Relaxed structures from a DFT study of gaseous HfCpH2; name: (cyclopentadienyl)dihydridohafnium

They can include metastable forms and fragments. An ion may have rearranged or come apart. Learned potentials proposed many of the starting structures.

The neutral form of HfCpH2 (5 C, 7 H and 1 Hf atoms, doublet), relaxed in ωB97X-D3(BJ):
13
pbc="F F F"
Hf 0.556 0.977 -1.017
C -0.441 -1.259 -0.357
C 0.717 -1.098 0.432
C 0.547 0.051 1.251
C -0.746 0.587 0.975
C -1.35 -0.213 -0.041
H -0.592 -2.028 -1.114
H 1.61 -1.722 0.385
H 1.251 0.417 1.999
H -1.19 1.464 1.448
H -2.35 -0.083 -0.455
H 0.422 2.87 -1.204
H 1.566 0.038 -2.303

The cation of HfCpH2 (5 C, 7 H and 1 Hf atoms, charge +1, singlet), relaxed in ωB97X-D3(BJ):
13
pbc="F F F"
Hf -1.41 -0.346 -0.539
C 0.5 1.08 -0.12
C 0.978 -0.033 -0.863
C 0.796 -1.193 -0.064
C 0.223 -0.79 1.177
C 0.051 0.62 1.146
H 0.464 2.113 -0.472
H 1.396 0.002 -1.869
H 1.069 -2.213 -0.346
H -0.021 -1.446 2.017
H -0.362 1.239 1.942
H -2.438 0.901 0.29
H -1.244 0.065 -2.3

The anion of HfCpH2 (5 C, 7 H and 1 Hf atoms, charge -1, singlet), relaxed in ωB97X-D3(BJ):
13
pbc="F F F"
Hf -0.579 -0.739 1.167
C 0.549 -0.631 -1.131
C -0.633 0.105 -1.252
C -0.652 1.147 -0.267
C 0.632 1.083 0.421
C 1.342 -0.094 -0.064
H 0.778 -1.544 -1.685
H -1.465 -0.149 -1.913
H -1.37 1.966 -0.23
H 0.993 1.787 1.172
H 2.375 -0.365 0.152
H -0.446 -0.223 3.039
H -1.525 -2.344 0.591
